Relaxed structures: Fm-3m YH2(110) on Pnma Pt2Ge3(100)

6 cells of YH2(110) on 5 of Pt2Ge3(100), with [1-1-2] along [001]; the film is strained by −2.4% and −4.5% in the plane and +1.4% along its normal. The learned potential PET-MAD placed the film on the substrate, for up to three pairs of terminations. DFT then relaxed up to 6 Å on each side of the interface, with the rest of the substrate held and the rest of the film rigid, and the same atoms of each slab alone.

The interface (60 Ge, 84 H, 40 Pt and 42 Y atoms), relaxed in r2SCAN+rVV10:
226
Lattice="0 6.2045 0 -17.1704 0 0 0 0 43.2" pbc="T T F"
Ge -14.59 0.494 7.548
Ge -11.155 0.494 7.548
Ge -7.721 0.494 7.548
Ge -4.287 0.494 7.548
Ge -0.853 0.494 7.548
Ge -16.308 3.519 8.207
Ge -12.873 3.519 8.207
Ge -9.439 3.519 8.207
Ge -6.005 3.519 8.207
Ge -2.571 3.519 8.207
Pt -16.306 1.177 9.302
Pt -12.872 1.177 9.302
Pt -9.438 1.177 9.302
Pt -6.004 1.177 9.302
Pt -2.57 1.177 9.302
Pt -14.589 4.952 9.429
Pt -11.155 4.952 9.429
Pt -7.721 4.952 9.429
Pt -4.287 4.952 9.429
Pt -0.853 4.952 9.429
Ge -14.591 2.698 10.491
Ge -11.157 2.698 10.491
Ge -7.723 2.698 10.491
Ge -4.289 2.698 10.491
Ge -0.855 2.698 10.491
Ge -16.306 5.645 11.19
Ge -12.872 5.645 11.19
Ge -9.438 5.645 11.19
Ge -6.004 5.645 11.19
Ge -2.57 5.645 11.19
Pt -16.312 1.806 12.177
Pt -12.878 1.806 12.177
Pt -9.444 1.806 12.177
Pt -6.01 1.806 12.177
Pt -2.576 1.806 12.177
Ge -16.312 4.088 13.159
Ge -12.878 4.088 13.159
Ge -9.444 4.088 13.159
Ge -6.01 4.088 13.159
Ge -2.576 4.088 13.159
Ge -14.595 0.985 13.764
Ge -11.161 0.985 13.764
Ge -7.727 0.985 13.764
Ge -4.293 0.985 13.764
Ge -0.859 0.985 13.764
Pt -14.595 4.912 14.764
Pt -11.161 4.912 14.764
Pt -7.727 4.912 14.764
Pt -4.293 4.912 14.764
Pt -0.859 4.912 14.764
Ge -14.595 2.555 15.719
Ge -11.161 2.555 15.719
Ge -7.727 2.555 15.719
Ge -4.293 2.555 15.719
Ge -0.859 2.555 15.719
Ge -16.312 5.824 16.398
Ge -12.878 5.824 16.398
Ge -9.444 5.824 16.398
Ge -6.01 5.824 16.398
Ge -2.576 5.824 16.398
Pt -16.312 1.886 17.445
Pt -12.878 1.886 17.445
Pt -9.444 1.886 17.445
Pt -6.01 1.886 17.445
Pt -2.576 1.886 17.445
Pt -0.871 4.319 17.603
Pt -14.621 4.326 17.703
Pt -11.232 4.291 17.66
Pt -7.664 4.328 17.674
Pt -4.323 4.33 17.696
Ge -11.106 0.339 18.608
Ge -14.59 0.41 18.735
Ge -7.675 0.384 18.731
Ge -0.886 0.353 18.669
Ge -4.242 0.399 18.899
Ge -16.386 3.671 19.337
Ge -9.429 3.655 19.317
Ge -12.92 3.624 19.414
Ge -2.565 3.585 19.372
Ge -5.976 3.567 19.497
Pt -16.354 1.285 20.207
Pt -12.677 1.26 20.253
Pt -9.483 1.267 20.304
Pt -6.08 1.137 20.565
Pt -2.255 1.184 20.597
Ge -13.009 5.254 21.313
Ge -2.27 4.992 21.424
Ge -9.656 5.116 21.361
Pt -7.774 3.376 21.55
Ge -4.197 2.389 21.561
Pt -0.115 3.466 21.651
Ge -5.888 5.059 21.702
Ge -14.484 1.543 21.836
Ge -11.077 2.333 21.795
Ge -16.505 5.755 21.828
Ge -7.969 0.996 22.309
Ge -0.92 1.475 22.869
Pt -11.532 4.32 23.014
Pt -3.967 4.287 23.187
Pt -14.539 5.413 23.237
Y -12.241 0.909 24.128
H -2.795 3.444 24.098
H -5.781 0.817 24.224
Y -3.626 0.871 24.179
Y -6.398 2.91 24.171
Y -0.852 4.82 24.191
Y -9.07 5.061 24.19
Y -15.073 2.791 24.297
H -12.888 2.96 24.314
H -15.685 4.956 24.429
H -10.094 0.778 24.471
H -7.043 4.909 24.517
H -11.318 5.11 24.525
H -8.492 3.057 24.567
H -16.977 3.232 25.017
H -13.822 1.468 25.497
H -2.122 6.067 25.468
H -4.856 2.131 25.646
Y -0.78 1.746 26.129
H -11.502 1.826 26.09
Y -9.309 1.897 26.134
H -7.126 1.939 26.105
H -2.89 1.86 26.119
Y -12.192 3.933 26.123
H -9.977 4.015 26.141
H -17.149 5.843 26.074
H -8.561 6.024 26.138
Y -6.358 6.06 26.111
H -4.221 6.069 26.13
H -15.799 1.796 26.177
H -14.408 3.832 26.177
Y -3.616 3.927 26.161
H -1.452 3.88 26.185
H -5.813 3.984 26.192
Y -14.967 5.994 26.219
H -12.757 5.979 26.172
H -14.315 0.809 28.03
Y -12.135 0.801 28.041
H -5.751 0.831 28.029
H -1.402 0.804 28.017
H -9.971 0.851 27.986
H -0.054 2.832 27.958
H -12.851 2.892 28
H -8.615 2.89 28.001
Y -6.447 2.921 28.037
H -4.26 2.919 28.014
H -15.709 4.948 28.01
H -11.468 4.926 27.999
H -2.904 4.944 27.996
Y -9.292 4.972 28.04
H -7.107 5.01 27.974
Y -3.581 0.832 28.065
Y -15.033 2.87 28.077
Y -0.712 4.924 28.054
H -11.469 1.834 29.877
H -2.884 1.834 29.877
H -15.706 1.87 29.879
Y -9.296 1.851 29.877
H -7.121 1.87 29.879
Y -0.711 1.851 29.877
H -14.331 3.902 29.877
Y -12.158 3.919 29.877
H -9.982 3.938 29.879
H -5.745 3.902 29.877
Y -3.572 3.919 29.877
H -1.397 3.938 29.879
Y -15.019 5.987 29.877
H -12.844 6.006 29.879
H -8.607 5.97 29.877
Y -6.434 5.987 29.877
H -4.259 6.006 29.879
H -0.022 5.97 29.877
H -14.338 0.787 31.743
Y -12.155 0.815 31.72
H -9.971 0.849 31.744
H -5.753 0.787 31.743
Y -3.57 0.815 31.72
H -1.386 0.849 31.744
Y -15.017 2.883 31.72
H -12.833 2.917 31.744
H -8.614 2.855 31.743
Y -6.431 2.883 31.72
H -4.248 2.917 31.744
H -0.029 2.855 31.743
H -11.476 4.924 31.743
H -2.891 4.924 31.743
H -15.695 4.985 31.744
Y -9.293 4.952 31.72
H -7.11 4.985 31.744
Y -0.708 4.952 31.72
H -11.463 1.836 33.599
Y -9.288 1.848 33.635
H -2.877 1.836 33.599
Y -0.703 1.848 33.635
H -15.7 1.864 33.601
H -7.115 1.864 33.601
H -14.324 3.904 33.599
Y -12.15 3.916 33.635
H -9.976 3.932 33.601
H -5.739 3.904 33.599
Y -3.565 3.916 33.635
H -1.391 3.932 33.601
Y -15.012 5.985 33.635
H -12.838 6 33.601
H -8.601 5.972 33.599
Y -6.426 5.985 33.635
H -4.253 6 33.601
H -0.016 5.972 33.599
Y -12.146 0.814 35.304
Y -3.561 0.814 35.304
Y -15.008 2.882 35.304
Y -6.423 2.882 35.304
Y -9.285 4.95 35.304
Y -0.7 4.95 35.304
H -14.307 0.83 35.621
H -9.986 0.798 35.618
H -5.722 0.83 35.621
H -1.401 0.798 35.618
H -12.847 2.866 35.618
H -8.584 2.898 35.621
H -4.262 2.866 35.618
H 0.002 2.898 35.621
H -15.709 4.935 35.618
H -7.124 4.935 35.618
H -11.445 4.966 35.621
H -2.86 4.966 35.621

The strained slab of Fm-3m YH2(110) alone (84 H and 42 Y atoms), relaxed in r2SCAN+rVV10:
126
Lattice="0 6.2045 0 -17.1704 0 0 0 0 25.6" pbc="T T F"
H -14.248 0.732 7.111
H -9.906 0.723 7.111
H -5.663 0.732 7.111
H -1.322 0.723 7.111
H -17.11 2.8 7.112
H -12.768 2.791 7.11
H -8.525 2.8 7.11
H -4.183 2.791 7.111
H -15.63 4.859 7.11
H -11.387 4.869 7.111
H -7.045 4.859 7.111
H -2.801 4.869 7.112
Y -12.078 0.728 7.384
Y -3.493 0.728 7.385
Y -14.94 2.795 7.384
Y -6.354 2.796 7.384
Y -9.216 4.864 7.384
Y -0.631 4.864 7.385
Y -9.217 1.763 9.049
Y -0.632 1.763 9.049
Y -12.079 3.831 9.048
Y -3.494 3.831 9.049
Y -14.941 5.899 9.049
Y -6.356 5.899 9.049
H -15.634 1.768 9.081
H -11.386 1.758 9.08
H -7.049 1.768 9.08
H -2.801 1.758 9.081
H -14.248 3.825 9.08
H -9.91 3.836 9.08
H -5.663 3.826 9.08
H -1.325 3.836 9.081
H -17.11 5.894 9.081
H -12.772 5.904 9.08
H -8.525 5.894 9.08
H -4.187 5.904 9.081
H -14.274 0.694 10.943
H -5.688 0.694 10.943
H -9.889 0.765 10.943
H -1.304 0.765 10.943
H -17.135 2.762 10.943
H -12.751 2.833 10.943
H -8.55 2.762 10.943
H -4.165 2.833 10.943
H -11.412 4.83 10.943
H -2.827 4.83 10.943
H -15.612 4.901 10.943
H -7.027 4.901 10.943
Y -12.081 0.729 10.952
Y -3.496 0.729 10.953
Y -14.943 2.797 10.952
Y -6.358 2.797 10.952
Y -9.22 4.866 10.952
Y -0.634 4.866 10.953
H -11.394 1.747 12.806
H -2.809 1.747 12.806
H -15.631 1.783 12.808
Y -9.221 1.764 12.806
H -7.046 1.783 12.808
Y -0.636 1.764 12.806
H -14.256 3.815 12.806
Y -12.083 3.832 12.806
H -5.671 3.815 12.806
Y -3.498 3.832 12.806
H -9.908 3.851 12.808
H -1.323 3.851 12.808
H -17.118 5.883 12.806
Y -14.945 5.9 12.806
H -12.77 5.919 12.808
H -8.533 5.883 12.806
Y -6.359 5.9 12.806
H -4.184 5.919 12.808
Y -12.08 0.728 14.649
Y -3.495 0.728 14.649
Y -14.942 2.796 14.649
Y -6.357 2.796 14.649
Y -9.219 4.864 14.649
Y -0.633 4.864 14.649
H -14.263 0.7 14.672
H -5.678 0.7 14.672
H -9.897 0.762 14.673
H -1.312 0.762 14.673
H -17.125 2.768 14.672
H -12.758 2.83 14.673
H -8.54 2.768 14.672
H -4.173 2.83 14.673
H -11.402 4.837 14.672
H -2.817 4.837 14.672
H -15.62 4.898 14.673
H -7.035 4.898 14.673
H -11.388 1.749 16.528
H -2.803 1.749 16.528
H -15.625 1.777 16.53
H -7.04 1.777 16.53
H -14.25 3.817 16.528
H -9.902 3.845 16.53
H -5.665 3.817 16.528
H -1.317 3.845 16.53
H -17.112 5.885 16.528
H -12.764 5.913 16.53
H -8.526 5.885 16.528
H -4.179 5.913 16.53
Y -9.214 1.761 16.564
Y -0.628 1.761 16.564
Y -12.075 3.829 16.564
Y -3.49 3.829 16.564
Y -14.937 5.898 16.564
Y -6.352 5.898 16.564
Y -12.072 0.727 18.233
Y -3.487 0.727 18.233
Y -14.934 2.795 18.233
Y -6.348 2.795 18.233
Y -9.21 4.863 18.233
Y -0.625 4.863 18.233
H -9.911 0.711 18.547
H -1.326 0.711 18.547
H -12.773 2.779 18.547
H -4.188 2.779 18.547
H -15.635 4.848 18.547
H -7.049 4.848 18.547
H -14.233 0.743 18.55
H -5.647 0.743 18.55
H -17.094 2.811 18.55
H -8.509 2.811 18.55
H -11.371 4.879 18.55
H -2.786 4.879 18.55

The interface (60 Ge, 84 H, 40 Pt and 42 Y atoms), relaxed in r2SCAN+rVV10:
226
Lattice="0 6.2045 0 -17.1704 0 0 0 0 43.2" pbc="T T F"
Pt -16.311 1.906 7.284
Pt -12.877 1.906 7.284
Pt -9.442 1.906 7.284
Pt -6.008 1.906 7.284
Pt -2.574 1.906 7.284
Ge -16.311 4.194 7.938
Ge -12.877 4.194 7.938
Ge -9.443 4.194 7.938
Ge -6.009 4.194 7.938
Ge -2.575 4.194 7.938
Ge -14.594 0.984 8.64
Ge -11.159 0.984 8.64
Ge -7.725 0.984 8.64
Ge -4.291 0.984 8.64
Ge -0.857 0.984 8.64
Pt -14.594 4.91 9.609
Pt -11.16 4.91 9.609
Pt -7.726 4.91 9.609
Pt -4.292 4.91 9.609
Pt -0.858 4.91 9.609
Ge -14.594 2.553 10.585
Ge -11.16 2.553 10.585
Ge -7.726 2.553 10.585
Ge -4.292 2.553 10.585
Ge -0.858 2.553 10.585
Ge -16.309 5.805 11.277
Ge -12.875 5.805 11.277
Ge -9.441 5.805 11.277
Ge -6.007 5.805 11.277
Ge -2.573 5.805 11.277
Pt -16.312 1.886 12.305
Pt -12.878 1.886 12.305
Pt -9.444 1.886 12.305
Pt -6.01 1.886 12.305
Pt -2.576 1.886 12.305
Pt -14.595 4.319 12.525
Pt -11.161 4.319 12.525
Pt -7.727 4.319 12.525
Pt -4.293 4.319 12.525
Pt -0.859 4.319 12.525
Ge -14.595 0.381 13.572
Ge -11.161 0.381 13.572
Ge -7.727 0.381 13.572
Ge -4.293 0.381 13.572
Ge -0.859 0.381 13.572
Ge -16.312 3.65 14.25
Ge -12.878 3.65 14.25
Ge -9.444 3.65 14.25
Ge -6.01 3.65 14.25
Ge -2.576 3.65 14.25
Pt -16.312 1.293 15.205
Pt -12.878 1.293 15.205
Pt -9.444 1.293 15.205
Pt -6.01 1.293 15.205
Pt -2.576 1.293 15.205
Ge -16.312 5.219 16.205
Ge -12.878 5.219 16.205
Ge -9.444 5.219 16.205
Ge -6.01 5.219 16.205
Ge -2.576 5.219 16.205
Ge -14.595 2.117 16.809
Ge -11.161 2.117 16.809
Ge -7.727 2.117 16.809
Ge -4.293 2.117 16.809
Ge -0.859 2.117 16.809
Pt -14.566 4.397 17.799
Pt -11.179 4.398 17.798
Pt -7.729 4.378 17.769
Pt -4.28 4.391 17.793
Pt -0.876 4.389 17.801
Ge -7.749 0.527 18.674
Ge -14.546 0.546 18.759
Ge -11.2 0.531 18.767
Ge -4.285 0.543 18.798
Ge -0.863 0.537 18.766
Ge -16.284 3.385 19.364
Ge -9.445 3.39 19.366
Ge -6.032 3.446 19.403
Ge -2.575 3.525 19.53
Ge -12.855 3.586 19.585
Pt -16.281 1.229 20.528
Pt -9.438 1.204 20.458
Pt -6.111 1.234 20.496
Pt -12.878 1.29 20.544
Pt -2.546 1.247 20.565
Pt -7.762 4.965 20.56
Pt -0.694 4.95 20.64
Pt -14.767 4.995 20.694
Pt -10.939 4.965 20.712
Pt -4.431 5.004 20.659
Ge -4.366 2.624 21.749
Ge -0.796 2.579 21.849
Ge -14.594 2.71 21.846
Ge -7.853 2.728 21.765
Ge -11.116 2.554 21.882
Ge -12.843 5.561 22.115
Ge -2.542 5.536 22.151
Ge -6.205 5.688 22.331
Ge -9.19 5.884 22.399
Ge -16.41 5.747 22.453
Y -15.825 1.743 24.368
Y -7.139 1.779 24.433
Y -10.084 3.898 24.368
Y -1.357 3.988 24.439
Y -4.266 5.915 24.533
H -4.955 1.801 24.671
H -9.298 1.886 24.748
H -3.516 3.893 24.727
H -13.648 1.829 24.76
H -0.763 1.917 24.805
H -16.407 3.793 24.759
H -7.905 3.802 24.759
H -12.206 3.951 24.798
H -10.768 5.933 24.8
H -14.999 5.997 24.836
H -2.169 5.933 24.897
Y -12.892 6.007 24.868
H -6.241 0.021 25.191
H -7.837 0.82 26.438
H -6.476 2.773 26.409
H -10.69 2.896 26.434
H -2.089 2.934 26.446
H -9.342 4.885 26.434
H -4.94 4.925 26.436
H -0.76 4.904 26.433
H -16.429 0.825 26.451
Y -9.988 0.797 26.502
H -3.644 0.755 26.454
Y -1.432 0.822 26.535
H -15.084 2.82 26.46
Y -12.895 2.872 26.532
Y -4.276 2.86 26.475
Y -15.771 4.917 26.523
Y -7.165 4.885 26.483
H -12.161 0.828 26.597
H -13.593 4.934 26.578
H -4.979 1.833 28.333
Y -10.031 3.909 28.348
H -7.847 3.897 28.346
H -3.613 3.873 28.343
H -6.471 5.943 28.328
Y -15.726 1.81 28.353
H -13.563 1.842 28.379
H -9.326 1.828 28.353
Y -7.152 1.823 28.382
H -0.736 1.835 28.373
H -16.438 3.89 28.364
H -12.198 3.882 28.38
Y -1.442 3.902 28.377
H -15.057 5.939 28.366
Y -12.876 5.965 28.419
H -10.694 5.99 28.364
Y -4.294 5.953 28.388
H -2.124 5.98 28.362
H -16.428 0.811 30.227
H -12.191 0.774 30.225
Y -10.018 0.792 30.225
H -7.843 0.811 30.227
H -3.606 0.774 30.225
Y -1.433 0.792 30.225
H -15.053 2.843 30.225
H -6.468 2.843 30.225
Y -12.88 2.86 30.225
H -10.705 2.879 30.227
Y -4.294 2.86 30.225
H -2.119 2.879 30.227
Y -15.741 4.928 30.225
H -13.566 4.947 30.227
H -9.329 4.911 30.225
Y -7.156 4.928 30.225
H -4.981 4.947 30.227
H -0.744 4.911 30.225
Y -15.739 1.824 32.068
H -9.337 1.796 32.091
Y -7.154 1.824 32.068
H -0.751 1.796 32.091
H -13.555 1.858 32.092
H -4.97 1.858 32.092
H -16.417 3.926 32.092
H -12.198 3.864 32.091
Y -10.015 3.892 32.068
H -7.832 3.926 32.092
H -3.613 3.864 32.091
Y -1.43 3.892 32.068
H -15.06 5.933 32.091
H -6.475 5.933 32.091
Y -12.877 5.96 32.068
H -10.693 5.994 32.092
Y -4.292 5.96 32.068
H -2.108 5.994 32.092
H -16.422 0.805 33.949
H -12.185 0.777 33.947
H -7.837 0.805 33.949
H -3.599 0.777 33.947
H -15.046 2.845 33.947
H -6.461 2.845 33.947
H -10.699 2.873 33.949
H -2.114 2.873 33.949
H -13.56 4.941 33.949
H -9.323 4.913 33.947
H -4.975 4.941 33.949
H -0.738 4.913 33.947
Y -10.01 0.789 33.983
Y -1.425 0.789 33.983
Y -12.872 2.857 33.983
Y -4.287 2.857 33.983
Y -15.734 4.925 33.983
Y -7.149 4.925 33.983
Y -15.73 1.823 35.652
Y -7.145 1.823 35.652
Y -10.007 3.891 35.652
Y -1.422 3.891 35.652
Y -12.869 5.959 35.652
Y -4.283 5.959 35.652
H -13.569 1.807 35.966
H -9.306 1.839 35.969
H -4.984 1.807 35.966
H -0.721 1.839 35.969
H -16.431 3.876 35.966
H -12.168 3.907 35.969
H -7.846 3.876 35.966
H -3.582 3.907 35.969
H -10.708 5.944 35.966
H -2.123 5.944 35.966
H -15.029 5.975 35.969
H -6.444 5.975 35.969
